Relaxed structures from a DFT study of C at the coincidence interface of Ru(0001) with Si-terminated 3C-SiC(111)

They can include metastable forms and reference structures, such as a clean host or a free molecule. Learned potentials proposed many of the starting structures, and made any amorphous part.

A periodic cell (Ru96), relaxed in r2SCAN:
96
Lattice="10.8164 0 0 -5.4082 9.3673 0 0 0 12.787" pbc="T T T"
Ru 0 1.561 1.066
Ru 2.704 1.561 1.066
Ru 5.408 1.561 1.066
Ru 8.112 1.561 1.066
Ru -1.353 3.903 1.065
Ru 1.352 3.903 1.066
Ru 4.056 3.903 1.065
Ru 6.76 3.903 1.066
Ru -2.704 6.245 1.066
Ru 0 6.245 1.065
Ru 2.704 6.245 1.065
Ru 5.408 6.245 1.065
Ru -4.056 8.587 1.066
Ru -1.353 8.586 1.066
Ru 1.352 8.586 1.065
Ru 4.056 8.586 1.066
Ru 1.352 0.781 3.197
Ru 4.055 0.781 3.197
Ru 6.76 0.781 3.197
Ru 9.464 0.781 3.196
Ru -0.001 3.123 3.197
Ru 2.704 3.123 3.197
Ru 5.408 3.123 3.197
Ru 8.112 3.123 3.196
Ru -1.353 5.465 3.197
Ru 1.351 5.465 3.196
Ru 4.056 5.465 3.197
Ru 6.759 5.465 3.196
Ru -2.705 7.807 3.197
Ru 0 7.806 3.197
Ru 2.703 7.806 3.197
Ru 5.408 7.806 3.197
Ru 0 1.561 5.328
Ru 2.704 1.561 5.328
Ru 5.408 1.561 5.328
Ru 8.112 1.561 5.328
Ru -1.352 3.903 5.328
Ru 1.352 3.903 5.328
Ru 4.056 3.903 5.328
Ru 6.76 3.903 5.328
Ru -2.705 6.245 5.328
Ru 0 6.245 5.328
Ru 2.704 6.245 5.328
Ru 5.408 6.245 5.328
Ru -4.056 8.587 5.328
Ru -1.353 8.587 5.328
Ru 1.352 8.587 5.327
Ru 4.056 8.587 5.328
Ru 1.352 0.781 7.459
Ru 4.055 0.781 7.459
Ru 6.76 0.781 7.459
Ru 9.464 0.781 7.459
Ru 0 3.123 7.459
Ru 2.704 3.123 7.459
Ru 5.408 3.123 7.459
Ru 8.112 3.123 7.459
Ru -1.353 5.465 7.459
Ru 1.351 5.465 7.458
Ru 4.055 5.465 7.459
Ru 6.76 5.465 7.459
Ru -2.705 7.807 7.459
Ru 0 7.806 7.459
Ru 2.703 7.807 7.459
Ru 5.408 7.807 7.459
Ru 0 1.561 9.59
Ru 2.704 1.561 9.591
Ru 5.408 1.561 9.59
Ru 8.112 1.561 9.591
Ru -1.352 3.903 9.59
Ru 1.352 3.903 9.59
Ru 4.056 3.903 9.59
Ru 6.76 3.903 9.59
Ru -2.705 6.245 9.59
Ru 0 6.245 9.591
Ru 2.704 6.245 9.59
Ru 5.408 6.245 9.59
Ru -4.056 8.587 9.59
Ru -1.352 8.587 9.59
Ru 1.352 8.586 9.59
Ru 4.056 8.587 9.59
Ru 1.351 0.781 11.721
Ru 4.056 0.781 11.721
Ru 6.76 0.781 11.721
Ru 9.464 0.781 11.721
Ru -0.001 3.123 11.721
Ru 2.704 3.123 11.721
Ru 5.408 3.123 11.721
Ru 8.112 3.123 11.721
Ru -1.353 5.465 11.721
Ru 1.351 5.465 11.721
Ru 4.056 5.465 11.721
Ru 6.76 5.465 11.721
Ru -2.705 7.807 11.721
Ru -0.001 7.807 11.722
Ru 2.703 7.807 11.721
Ru 5.408 7.807 11.721

A periodic cell (CRu96), relaxed in r2SCAN:
97
Lattice="10.8164 0 0 -5.4082 9.3673 0 0 0 12.787" pbc="T T T"
Ru 2.625 6.207 1.032
Ru 5.505 6.207 1.033
Ru 4.066 8.7 1.032
Ru 0.002 1.569 1.073
Ru 2.71 1.576 1.075
Ru 5.42 1.576 1.074
Ru 8.129 1.57 1.073
Ru -1.343 3.915 1.071
Ru 1.361 3.923 1.073
Ru 4.065 3.881 1.054
Ru 6.769 3.923 1.073
Ru -2.701 6.254 1.073
Ru 0.016 6.253 1.073
Ru -4.016 8.617 1.054
Ru -1.343 8.596 1.074
Ru 1.33 8.617 1.054
C 4.065 7.039 2.14
Ru 1.36 0.786 3.207
Ru 4.064 0.794 3.208
Ru 6.768 0.787 3.207
Ru 9.472 0.828 3.225
Ru 0.011 3.134 3.205
Ru 2.719 3.14 3.207
Ru 5.409 3.14 3.207
Ru 8.118 3.134 3.206
Ru 4.064 5.377 3.248
Ru -1.344 5.481 3.206
Ru 1.329 5.46 3.225
Ru 6.8 5.46 3.225
Ru -2.703 7.823 3.207
Ru 0.014 7.823 3.207
Ru 2.624 7.87 3.247
Ru 5.505 7.87 3.248
Ru 0.01 1.578 5.343
Ru 2.711 1.575 5.339
Ru 5.418 1.575 5.34
Ru 8.12 1.578 5.343
Ru -1.343 3.915 5.334
Ru 1.358 3.912 5.343
Ru 6.771 3.912 5.343
Ru -2.691 6.257 5.343
Ru 0.005 6.257 5.343
Ru -1.343 8.598 5.34
Ru 4.065 3.9 5.369
Ru 2.705 6.252 5.357
Ru 5.425 6.252 5.357
Ru -4.033 8.607 5.37
Ru 1.347 8.607 5.369
Ru 4.065 8.608 5.357
Ru 1.362 0.797 7.473
Ru 4.064 0.794 7.468
Ru 6.767 0.797 7.473
Ru 9.473 0.797 7.469
Ru 0.007 3.137 7.467
Ru 2.711 3.132 7.473
Ru 5.419 3.132 7.472
Ru 8.122 3.137 7.467
Ru -1.344 5.475 7.467
Ru 1.357 5.476 7.47
Ru 4.065 5.476 7.47
Ru 6.772 5.476 7.47
Ru -2.692 7.819 7.472
Ru 0.004 7.82 7.473
Ru 2.711 7.82 7.469
Ru 5.417 7.82 7.469
Ru 0.011 1.577 9.594
Ru 2.715 1.573 9.6
Ru 5.415 1.573 9.599
Ru 8.119 1.577 9.594
Ru -1.343 3.915 9.599
Ru 1.359 3.912 9.594
Ru 4.065 3.912 9.598
Ru 6.771 3.912 9.594
Ru -2.691 6.257 9.594
Ru 0.005 6.258 9.594
Ru 2.712 6.257 9.597
Ru 5.418 6.257 9.597
Ru -4.044 8.601 9.597
Ru -1.343 8.602 9.599
Ru 1.358 8.601 9.597
Ru 4.065 8.6 9.597
Ru 1.364 0.797 11.724
Ru 4.065 0.794 11.732
Ru 6.766 0.797 11.724
Ru 9.473 0.809 11.697
Ru 0.01 3.135 11.727
Ru 2.711 3.132 11.724
Ru 5.418 3.132 11.724
Ru 8.12 3.135 11.727
Ru -1.343 5.479 11.727
Ru 1.347 5.469 11.697
Ru 4.065 5.468 11.71
Ru 6.782 5.47 11.698
Ru -2.692 7.82 11.723
Ru 0.004 7.82 11.724
Ru 2.705 7.824 11.71
Ru 5.425 7.825 11.71

A periodic cell (CRu95), relaxed in r2SCAN:
96
Lattice="10.8164 0 0 -5.4082 9.3673 0 0 0 12.787" pbc="T T T"
C -0.987 1.976 0.456
Ru 2.856 1.309 1.337
Ru 5.548 1.314 1.333
Ru 1.552 3.67 1.349
Ru 4.225 3.654 1.332
Ru 6.908 3.663 1.347
Ru -2.553 6.014 1.333
Ru 0.157 5.989 1.335
Ru 2.86 6 1.334
Ru 5.574 5.992 1.333
Ru -1.182 8.334 1.335
Ru 1.518 8.346 1.334
Ru 4.225 8.3 1.348
Ru -3.897 8.35 1.336
Ru 8.231 1.267 1.376
Ru -1.17 3.713 1.376
Ru 4.22 0.528 3.468
Ru 6.904 0.529 3.484
Ru 9.658 0.529 3.476
Ru 1.476 0.553 3.451
Ru 0.181 2.849 3.476
Ru 2.868 2.869 3.455
Ru 5.569 2.876 3.471
Ru 8.279 2.872 3.483
Ru -1.196 5.233 3.484
Ru 1.516 5.222 3.471
Ru 4.218 5.216 3.467
Ru 6.92 5.217 3.471
Ru -2.537 7.559 3.466
Ru 0.167 7.555 3.468
Ru 2.863 7.554 3.471
Ru 5.576 7.559 3.456
Ru 0.163 1.312 5.593
Ru 2.863 1.307 5.589
Ru 5.568 1.314 5.601
Ru 8.279 1.307 5.592
Ru -1.181 3.654 5.591
Ru 1.513 3.652 5.585
Ru 4.22 3.653 5.593
Ru 6.927 3.652 5.597
Ru -2.544 6 5.601
Ru 0.167 5.997 5.599
Ru 2.87 5.994 5.597
Ru 5.572 5.997 5.593
Ru -3.889 8.344 5.588
Ru -1.189 8.337 5.594
Ru 1.516 8.335 5.599
Ru 4.22 8.341 5.584
Ru 1.518 0.53 7.72
Ru 4.219 0.531 7.728
Ru 6.925 0.53 7.723
Ru 9.632 0.528 7.728
Ru 0.169 2.872 7.729
Ru 2.872 2.868 7.717
Ru 5.575 2.873 7.726
Ru 8.282 2.87 7.728
Ru -1.187 5.215 7.724
Ru 1.52 5.217 7.724
Ru 4.223 5.214 7.728
Ru 6.926 5.214 7.726
Ru -2.541 7.559 7.728
Ru 0.165 7.557 7.728
Ru 2.868 7.553 7.724
Ru 5.579 7.555 7.717
Ru 0.177 1.304 9.847
Ru 1.537 3.657 9.826
Ru 6.931 3.651 9.847
Ru 4.228 8.319 9.825
Ru 2.867 1.311 9.863
Ru 5.572 1.312 9.853
Ru 8.276 1.302 9.851
Ru 4.226 3.647 9.86
Ru -1.179 3.659 9.851
Ru -2.539 5.996 9.853
Ru 0.167 5.994 9.855
Ru 2.869 5.995 9.856
Ru 5.581 5.995 9.86
Ru -3.892 8.338 9.865
Ru -1.185 8.336 9.858
Ru 1.52 8.335 9.855
Ru 1.517 0.532 11.988
Ru 4.22 0.53 11.987
Ru 6.899 0.522 11.977
Ru 9.638 0.477 11.978
Ru 0.217 2.891 11.978
Ru 2.861 2.869 11.998
Ru 5.584 2.873 11.989
Ru 8.258 2.883 11.991
Ru -1.192 5.241 11.978
Ru 1.513 5.205 11.984
Ru 4.219 5.216 11.982
Ru 6.929 5.206 11.989
Ru -2.538 7.558 11.988
Ru 0.171 7.553 11.985
Ru 2.876 7.564 11.985
Ru 5.571 7.564 11.998

A periodic cell (C37Ru84Si36), relaxed in r2SCAN with the first 30 atoms held:
157
Lattice="8.1126 4.6838 0 -8.1126 4.6838 0 0 0 25.0647" pbc="T T T"
Si 0.049 0.054 21.236
Si -2.673 1.611 21.236
Si 2.736 1.611 21.236
Si -5.365 3.158 21.236
Si 0.044 3.159 21.236
Si 5.453 3.158 21.236
Si -2.655 4.737 21.236
Si 2.754 4.737 21.236
Si 0.032 6.295 21.236
C 0.943 1.608 21.711
C -1.761 6.291 21.711
C 3.647 6.291 21.711
C -1.761 3.169 21.886
C 3.648 3.169 21.886
C -4.466 4.73 21.921
C 0.943 4.73 21.921
C 6.351 4.73 21.921
C 0.943 7.853 21.886
Ru -1.768 1.61 23.75
Ru 0.943 1.608 23.803
Ru -5.817 3.943 23.75
Ru -0.408 3.943 23.75
Ru 5 3.943 23.75
Ru -3.108 3.953 23.75
Ru 2.301 3.953 23.75
Ru -4.472 6.295 23.75
Ru -1.761 6.291 23.803
Ru 0.937 6.294 23.75
Ru 3.647 6.291 23.803
Ru -0.404 8.637 23.75
Ru -3.103 2.398 0.76
Ru -0.416 2.395 0.764
Ru 2.307 2.399 0.764
Ru -7.164 4.722 0.759
Ru -4.462 4.732 0.767
Ru -1.756 4.722 0.76
Ru 0.947 4.733 0.768
Ru 3.653 4.722 0.759
Ru 6.354 4.733 0.769
Ru -3.12 7.079 0.763
Ru -0.398 7.082 0.763
Ru 2.289 7.079 0.76
Ru -1.758 1.613 2.882
Ru 0.95 1.613 2.897
Ru -5.809 3.955 2.89
Ru -3.109 3.957 2.885
Ru -0.403 3.956 2.886
Ru 2.303 3.959 2.886
Ru 5.004 3.956 2.887
Ru -4.46 6.295 2.882
Ru -1.754 6.298 2.898
Ru 0.95 6.298 2.881
Ru 3.654 6.299 2.91
Ru -0.402 8.642 2.885
Ru -3.099 2.399 5.026
Ru -0.395 2.404 5.023
Ru 2.308 2.399 5.028
Ru -7.162 4.739 5.019
Ru -4.456 4.744 5.043
Ru -1.752 4.739 5.021
Ru 0.953 4.738 5.036
Ru 3.655 4.734 5.022
Ru 6.36 4.737 5.04
Ru -3.104 7.086 5.025
Ru -0.4 7.086 5.024
Ru 2.301 7.085 5.027
Ru -1.733 1.617 7.126
Ru 0.947 6.298 7.124
Ru 0.953 1.629 7.169
Ru -5.815 3.973 7.156
Ru -3.093 3.965 7.154
Ru -0.392 3.973 7.17
Ru 2.306 3.956 7.171
Ru 5.008 3.965 7.165
Ru -4.446 6.316 7.154
Ru -1.745 6.313 7.171
Ru 3.659 6.298 7.156
Ru -0.402 8.645 7.168
Ru -3.052 2.36 9.247
Ru 2.272 7.074 9.247
Ru -0.396 2.418 9.296
Ru 2.316 2.394 9.305
Ru -7.173 4.772 9.265
Ru -4.458 4.793 9.255
Ru -1.722 4.778 9.265
Ru 0.973 4.765 9.283
Ru 3.66 4.752 9.277
Ru 6.359 4.766 9.281
Ru -3.096 7.091 9.293
Ru -0.382 7.089 9.295
C -4.447 3.021 10.57
Ru -0.376 8.698 11.346
Ru -1.726 1.606 11.368
Ru 0.954 1.649 11.432
Ru -0.364 3.947 11.353
Ru 5.036 3.938 11.356
Ru 2.329 4.002 11.351
Ru -2.983 4.058 11.402
Ru -4.488 6.336 11.378
Ru -1.734 6.346 11.421
Ru 0.888 6.296 11.38
Ru -5.865 4 11.472
Ru 3.693 6.224 11.875
Si -2.598 1.593 13.7
Si -5.441 3.22 13.731
Si -0.001 3.199 13.667
Si 5.407 3.203 13.669
Si 2.68 4.629 13.704
Si -2.695 4.673 13.7
Si -5.324 6.262 13.675
Si 0.074 6.274 13.687
Si 0.007 9.352 13.667
C 0.932 1.593 14.23
C -1.777 6.281 14.241
C 3.626 6.271 14.212
C 3.635 3.142 14.384
C -1.768 3.154 14.39
C -4.473 4.713 14.399
C 0.918 4.712 14.386
C 6.342 4.712 14.379
C 0.91 7.833 14.401
Si 0.934 1.597 16.18
Si -1.766 3.155 16.246
Si 3.638 3.152 16.242
Si 0.929 4.716 16.244
Si 6.345 4.718 16.24
Si -1.771 6.284 16.187
Si 3.639 6.276 16.181
Si -4.475 4.721 16.251
Si 0.927 7.841 16.253
C -0.853 1.595 16.841
C -3.58 3.141 16.834
C 1.829 3.146 16.839
C -6.286 4.731 16.842
C -0.878 4.732 16.841
C 4.533 4.73 16.831
C -3.558 6.282 16.845
C 1.851 6.279 16.833
C -0.878 7.831 16.847
Si -0.854 1.601 18.727
Si -3.575 3.151 18.726
Si 1.835 3.153 18.726
Si -6.28 4.733 18.728
Si -0.871 4.732 18.727
Si 4.538 4.733 18.724
Si -3.559 6.286 18.729
Si 1.851 6.284 18.725
Si -0.871 7.839 18.73
C 0.026 0.026 19.342
C -2.648 1.599 19.339
C 2.76 1.6 19.341
C -5.379 3.18 19.339
C 0.03 3.181 19.34
C 5.437 3.182 19.34
C -2.679 4.708 19.339
C 2.731 4.709 19.339
C 0.057 6.284 19.338

A periodic cell (C37Ru84Si36), relaxed in r2SCAN with the first 30 atoms held:
157
Lattice="8.1126 4.6838 0 -8.1126 4.6838 0 0 0 25.0647" pbc="T T T"
Si 0.049 0.054 21.236
Si -2.673 1.611 21.236
Si 2.736 1.611 21.236
Si -5.365 3.158 21.236
Si 0.044 3.159 21.236
Si 5.453 3.158 21.236
Si -2.655 4.737 21.236
Si 2.754 4.737 21.236
Si 0.032 6.295 21.236
C 0.943 1.608 21.711
C -1.761 6.291 21.711
C 3.647 6.291 21.711
C -1.761 3.169 21.886
C 3.648 3.169 21.886
C -4.466 4.73 21.921
C 0.943 4.73 21.921
C 6.351 4.73 21.921
C 0.943 7.853 21.886
Ru -1.768 1.61 23.75
Ru 0.943 1.608 23.803
Ru -5.817 3.943 23.75
Ru -0.408 3.943 23.75
Ru 5 3.943 23.75
Ru -3.108 3.953 23.75
Ru 2.301 3.953 23.75
Ru -4.472 6.295 23.75
Ru -1.761 6.291 23.803
Ru 0.937 6.294 23.75
Ru 3.647 6.291 23.803
Ru -0.404 8.637 23.75
Ru -3.104 2.397 0.763
Ru -0.42 2.393 0.764
Ru 2.305 2.396 0.764
Ru -7.167 4.718 0.761
Ru -4.466 4.731 0.765
Ru -1.758 4.719 0.764
Ru 0.944 4.733 0.765
Ru 3.65 4.719 0.764
Ru 6.353 4.731 0.765
Ru -3.124 7.077 0.764
Ru -0.399 7.08 0.76
Ru 2.284 7.077 0.761
Ru -1.762 1.606 2.886
Ru 0.944 1.606 2.898
Ru -5.817 3.949 2.89
Ru -0.405 3.949 2.886
Ru -3.113 3.954 2.886
Ru 2.294 3.952 2.886
Ru 5.002 3.951 2.888
Ru -4.464 6.29 2.887
Ru -1.758 6.293 2.897
Ru 0.944 6.293 2.891
Ru 3.646 6.293 2.898
Ru -0.408 8.635 2.89
Ru -3.106 2.392 5.026
Ru -0.413 2.393 5.026
Ru 2.302 2.393 5.027
Ru -7.171 4.73 5.03
Ru -4.463 4.732 5.038
Ru -1.762 4.724 5.026
Ru 0.944 4.73 5.038
Ru 3.647 4.724 5.028
Ru 6.352 4.732 5.038
Ru -3.117 7.077 5.026
Ru -0.406 7.073 5.03
Ru 2.296 7.076 5.03
Ru 0.943 1.618 7.141
Ru -1.768 6.287 7.141
Ru 3.657 6.289 7.141
Ru -1.757 1.618 7.166
Ru -3.105 3.944 7.167
Ru -0.416 3.949 7.168
Ru 2.3 3.938 7.17
Ru -5.816 3.959 7.16
Ru 4.99 3.955 7.171
Ru -4.454 6.302 7.17
Ru 0.952 6.291 7.159
Ru -0.413 8.63 7.159
Ru -3.129 2.367 9.298
Ru -0.381 2.386 9.299
Ru 2.276 2.369 9.302
Ru -4.445 4.742 9.255
Ru 0.945 4.712 9.256
Ru 6.337 4.743 9.255
Ru -7.182 4.822 9.26
Ru -1.771 4.757 9.299
Ru 3.641 4.759 9.302
Ru -0.479 7.016 9.259
Ru 2.381 7.041 9.259
Ru -3.085 7.067 9.302
C 0.944 7.854 10.477
Ru -1.796 1.608 11.343
Ru -0.39 3.92 11.342
Ru 5.021 3.921 11.345
Ru -3.093 3.981 11.343
Ru 2.311 3.984 11.345
Ru -4.501 6.29 11.345
Ru 0.948 1.667 11.526
Ru -5.703 3.986 11.472
Ru 0.918 6.178 11.472
Ru -1.81 6.268 11.521
Ru 3.696 6.263 11.524
Ru -0.494 8.713 11.473
Si -2.604 1.601 13.671
Si -5.389 3.213 13.712
Si 0.015 3.223 13.671
Si 5.429 3.228 13.667
Si -8.101 4.688 13.713
Si -2.699 4.679 13.671
Si 2.702 4.682 13.668
Si -5.306 6.277 13.668
Si 0.09 6.286 13.712
C 0.944 1.609 14.223
C -1.767 6.291 14.222
C 3.647 6.286 14.223
C -1.763 3.168 14.365
C 3.646 3.168 14.36
C -4.459 4.73 14.396
C 0.938 4.721 14.396
C 6.345 4.735 14.396
C 0.942 7.851 14.394
Si 0.944 1.611 16.182
Si -1.762 3.168 16.23
Si 3.646 3.168 16.228
Si -4.463 4.731 16.248
Si 0.942 4.725 16.247
Si 6.347 4.731 16.247
Si -1.767 6.291 16.181
Si 3.648 6.287 16.181
Si 0.942 7.852 16.251
C -0.846 1.61 16.835
C -3.57 3.154 16.835
C 1.841 3.155 16.838
C -6.276 4.743 16.839
C -0.871 4.741 16.835
C 4.537 4.739 16.838
C -3.552 6.295 16.838
C 1.859 6.289 16.839
C -0.869 7.84 16.839
Si -0.85 1.609 18.724
Si -3.568 3.158 18.724
Si 1.841 3.159 18.726
Si -6.274 4.739 18.727
Si -0.867 4.738 18.724
Si 4.541 4.737 18.726
Si -3.555 6.293 18.726
Si 1.855 6.291 18.726
Si -0.866 7.843 18.726
C 0.029 0.032 19.339
C -2.644 1.604 19.338
C 2.765 1.605 19.34
C -5.374 3.186 19.338
C 0.034 3.187 19.338
C 5.442 3.186 19.34
C -2.675 4.715 19.338
C 2.734 4.714 19.34
C 0.06 6.288 19.338

A periodic cell (C37Ru84Si36), relaxed in r2SCAN with the first 30 atoms held:
157
Lattice="8.1126 4.6838 0 -8.1126 4.6838 0 0 0 25.0647" pbc="T T T"
Si 0.049 0.054 21.236
Si -2.673 1.611 21.236
Si 2.736 1.611 21.236
Si -5.365 3.158 21.236
Si 0.044 3.159 21.236
Si 5.453 3.158 21.236
Si -2.655 4.737 21.236
Si 2.754 4.737 21.236
Si 0.032 6.295 21.236
C 0.943 1.608 21.711
C -1.761 6.291 21.711
C 3.647 6.291 21.711
C -1.761 3.169 21.886
C 3.648 3.169 21.886
C -4.466 4.73 21.921
C 0.943 4.73 21.921
C 6.351 4.73 21.921
C 0.943 7.853 21.886
Ru -1.768 1.61 23.75
Ru 0.943 1.608 23.803
Ru -5.817 3.943 23.75
Ru -0.408 3.943 23.75
Ru 5 3.943 23.75
Ru -3.108 3.953 23.75
Ru 2.301 3.953 23.75
Ru -4.472 6.295 23.75
Ru -1.761 6.291 23.803
Ru 0.937 6.294 23.75
Ru 3.647 6.291 23.803
Ru -0.404 8.637 23.75
Ru -3.105 2.396 0.76
Ru -0.419 2.392 0.761
Ru 2.303 2.396 0.761
Ru -7.167 4.72 0.761
Ru -4.466 4.732 0.765
Ru -1.759 4.719 0.761
Ru 0.943 4.731 0.765
Ru 3.649 4.72 0.761
Ru 6.352 4.731 0.765
Ru -3.124 7.076 0.76
Ru -0.4 7.08 0.76
Ru 2.285 7.076 0.76
Ru -1.763 1.609 2.883
Ru 0.943 1.608 2.897
Ru -5.818 3.948 2.883
Ru -0.41 3.95 2.884
Ru 4.998 3.948 2.877
Ru -3.113 3.952 2.875
Ru 2.295 3.953 2.882
Ru -4.466 6.291 2.884
Ru -1.762 6.292 2.895
Ru 0.941 6.293 2.876
Ru 3.646 6.292 2.895
Ru -0.41 8.635 2.883
Ru -3.114 2.391 5.018
Ru -0.419 2.396 5.013
Ru 2.302 2.393 5.013
Ru -7.173 4.72 5.014
Ru -4.463 4.729 5.015
Ru -1.767 4.73 5.018
Ru 0.94 4.735 5.015
Ru 3.646 4.729 5.017
Ru 6.346 4.729 5.014
Ru -3.114 7.077 5.017
Ru -0.409 7.07 5.018
Ru 2.292 7.073 5.018
Ru -1.777 1.593 7.141
Ru 0.941 1.609 7.117
Ru -5.796 3.948 7.141
Ru -0.407 3.982 7.144
Ru 2.287 3.971 7.14
Ru -4.442 6.276 7.142
Ru -0.439 8.621 7.143
Ru -3.115 3.945 7.157
Ru 4.995 3.955 7.159
Ru -1.764 6.292 7.171
Ru 0.946 6.295 7.157
Ru 3.644 6.292 7.168
Ru -0.468 2.433 9.198
Ru 2.358 2.417 9.196
Ru -7.182 4.662 9.197
Ru -3.122 2.383 9.281
Ru -4.46 4.732 9.291
Ru -1.771 4.738 9.295
Ru 0.938 4.739 9.291
Ru 3.641 4.739 9.283
Ru 6.346 4.727 9.291
Ru -3.107 7.076 9.295
Ru -0.415 7.064 9.293
Ru 2.3 7.073 9.283
C 0.941 1.61 10.259
Ru -1.819 1.607 11.364
Ru -5.791 3.907 11.364
Ru -0.395 3.933 11.369
Ru 5.018 3.921 11.353
Ru -3.1 3.984 11.354
Ru 2.315 3.998 11.364
Ru -4.494 6.287 11.369
Ru 0.904 6.292 11.354
Ru 3.643 6.293 11.433
Ru -0.406 8.659 11.369
Ru -1.765 6.293 11.461
Ru 0.941 1.611 12.113
Si -2.608 1.605 13.674
Si -5.395 3.218 13.673
Si 5.422 3.218 13.67
Si -2.695 4.682 13.67
Si 2.713 4.682 13.673
Si 0.096 6.288 13.67
Si 0.012 3.219 13.757
Si -8.104 4.681 13.756
Si -5.311 6.289 13.756
C -1.763 6.291 14.221
C 3.645 6.291 14.222
C 0.941 1.607 14.381
C -1.772 3.169 14.386
C 3.65 3.176 14.386
C -4.462 4.723 14.392
C 0.945 4.738 14.393
C 6.341 4.729 14.393
C 0.945 7.845 14.386
Si 0.942 1.607 16.243
Si -1.762 6.291 16.178
Si 3.646 6.291 16.18
Si 0.944 7.851 16.25
Si -1.765 3.167 16.25
Si 3.646 3.171 16.25
Si -4.466 4.726 16.253
Si 0.944 4.732 16.253
Si 6.347 4.731 16.253
C -3.572 3.154 16.843
C -0.869 4.742 16.839
C 4.538 4.744 16.843
C -3.551 6.292 16.839
C 1.86 6.292 16.843
C -0.867 7.84 16.839
C -0.855 1.608 16.861
C 1.841 3.163 16.861
C -6.273 4.734 16.861
Si -0.856 1.608 18.738
Si -3.57 3.158 18.73
Si 1.842 3.165 18.738
Si -6.271 4.734 18.738
Si -0.866 4.739 18.727
Si 4.542 4.739 18.73
Si -3.554 6.292 18.727
Si 1.855 6.292 18.73
Si -0.865 7.843 18.727
C 0.029 0.03 19.344
C -2.647 1.605 19.346
C 2.765 1.605 19.344
C -5.373 3.184 19.346
C 0.033 3.187 19.343
C 5.442 3.186 19.34
C -2.675 4.715 19.34
C 2.735 4.717 19.346
C 0.06 6.289 19.34

A periodic cell (C37Ru84Si36), relaxed in r2SCAN with the first 30 atoms held:
157
Lattice="8.1126 4.6838 0 -8.1126 4.6838 0 0 0 25.0647" pbc="T T T"
Si 0.049 0.054 21.236
Si -2.673 1.611 21.236
Si 2.736 1.611 21.236
Si -5.365 3.158 21.236
Si 0.044 3.159 21.236
Si 5.453 3.158 21.236
Si -2.655 4.737 21.236
Si 2.754 4.737 21.236
Si 0.032 6.295 21.236
C 0.943 1.608 21.711
C -1.761 6.291 21.711
C 3.647 6.291 21.711
C -1.761 3.169 21.886
C 3.648 3.169 21.886
C -4.466 4.73 21.921
C 0.943 4.73 21.921
C 6.351 4.73 21.921
C 0.943 7.853 21.886
Ru -1.768 1.61 23.75
Ru 0.943 1.608 23.803
Ru -5.817 3.943 23.75
Ru -0.408 3.943 23.75
Ru 5 3.943 23.75
Ru -3.108 3.953 23.75
Ru 2.301 3.953 23.75
Ru -4.472 6.295 23.75
Ru -1.761 6.291 23.803
Ru 0.937 6.294 23.75
Ru 3.647 6.291 23.803
Ru -0.404 8.637 23.75
Ru -3.113 2.395 0.759
Ru -0.427 2.39 0.761
Ru 2.297 2.394 0.761
Ru -7.175 4.718 0.753
Ru -4.474 4.728 0.765
Ru -1.767 4.717 0.758
Ru 0.936 4.728 0.764
Ru 3.642 4.717 0.759
Ru 6.345 4.729 0.766
Ru -3.13 7.075 0.76
Ru -0.408 7.08 0.76
Ru 2.277 7.076 0.76
Ru -1.78 1.605 2.877
Ru 0.926 1.603 2.899
Ru -5.835 3.948 2.886
Ru -3.13 3.948 2.875
Ru -0.425 3.946 2.877
Ru 2.278 3.948 2.877
Ru 4.984 3.946 2.877
Ru -4.483 6.287 2.876
Ru -1.778 6.288 2.892
Ru 0.925 6.287 2.875
Ru 3.63 6.288 2.89
Ru -0.424 8.632 2.885
Ru -3.141 2.387 5.008
Ru -0.439 2.389 5.016
Ru 2.273 2.388 5.019
Ru -7.198 4.72 5.006
Ru -4.493 4.724 5.03
Ru -1.791 4.722 5.011
Ru 0.914 4.722 5.019
Ru 3.618 4.722 5.012
Ru 6.32 4.724 5.027
Ru -3.141 7.071 5.005
Ru -0.435 7.065 5.018
Ru 2.267 7.069 5.015
Ru -1.796 1.608 7.127
Ru 0.907 1.606 7.143
Ru -0.455 3.949 7.149
Ru 4.952 3.946 7.149
Ru -4.491 6.287 7.132
Ru 0.915 6.287 7.133
Ru -0.454 8.617 7.144
Ru -5.852 3.94 7.153
Ru -3.153 3.94 7.156
Ru 2.257 3.94 7.154
Ru -1.797 6.283 7.154
Ru 3.605 6.287 7.155
Ru -3.172 2.375 9.248
Ru -7.217 4.727 9.211
Ru 0.891 4.714 9.246
Ru 6.278 4.744 9.24
Ru -0.458 2.385 9.252
Ru 2.271 2.373 9.253
Ru -4.507 4.734 9.266
Ru -1.818 4.729 9.274
Ru 3.592 4.732 9.269
Ru -0.447 7.029 9.269
Ru -3.143 7.065 9.259
Ru 2.257 7.057 9.289
Ru -0.596 8.551 11.245
Ru -1.881 1.626 11.306
Ru 0.9 1.736 11.327
Ru -0.436 3.898 11.349
Ru 4.961 3.908 11.339
Ru -3.138 3.962 11.341
Ru 2.259 3.976 11.341
Ru 0.855 6.235 11.332
Ru -4.534 6.307 11.346
Ru -5.772 3.876 11.357
Ru -1.821 6.269 11.457
Ru 3.598 6.28 11.453
C -7.317 4.689 12.2
Si -2.567 1.613 13.653
Si -5.365 3.215 13.691
Si 0.056 3.205 13.699
Si 5.46 3.224 13.662
Si -2.672 4.68 13.659
Si 2.75 4.684 13.663
Si -5.284 6.315 13.708
Si 0.124 6.287 13.69
Si -7.978 4.716 13.93
C -1.737 6.292 14.219
C 3.687 6.289 14.221
C 1.005 1.655 14.375
C -1.733 3.173 14.37
C 3.691 3.187 14.382
C -4.442 4.736 14.381
C 0.978 4.731 14.382
C 6.414 4.734 14.366
C 0.988 7.818 14.45
Si -1.738 3.172 16.235
Si 3.678 3.178 16.244
Si -4.444 4.734 16.243
Si 0.973 4.733 16.248
Si 6.382 4.736 16.247
Si -1.741 6.293 16.178
Si 3.676 6.292 16.18
Si 0.984 1.638 16.257
Si 0.979 7.833 16.287
C -3.548 3.16 16.835
C -0.843 4.745 16.834
C 4.574 4.748 16.837
C -3.529 6.296 16.838
C -0.845 7.84 16.845
C -0.826 1.617 16.856
C 1.878 3.18 16.874
C -6.248 4.741 16.866
C 1.893 6.282 16.86
Si -0.84 1.612 18.735
Si -3.554 3.162 18.725
Si 1.862 3.171 18.745
Si -6.255 4.738 18.741
Si -0.851 4.741 18.724
Si 4.562 4.742 18.728
Si -3.54 6.294 18.726
Si 1.875 6.288 18.739
Si -0.853 7.845 18.731
C 0.042 0.033 19.344
C -2.633 1.609 19.345
C 2.779 1.608 19.347
C -5.359 3.186 19.346
C 0.048 3.191 19.343
C 5.454 3.188 19.341
C -2.661 4.717 19.338
C 0.074 6.29 19.341
C 2.755 4.719 19.352
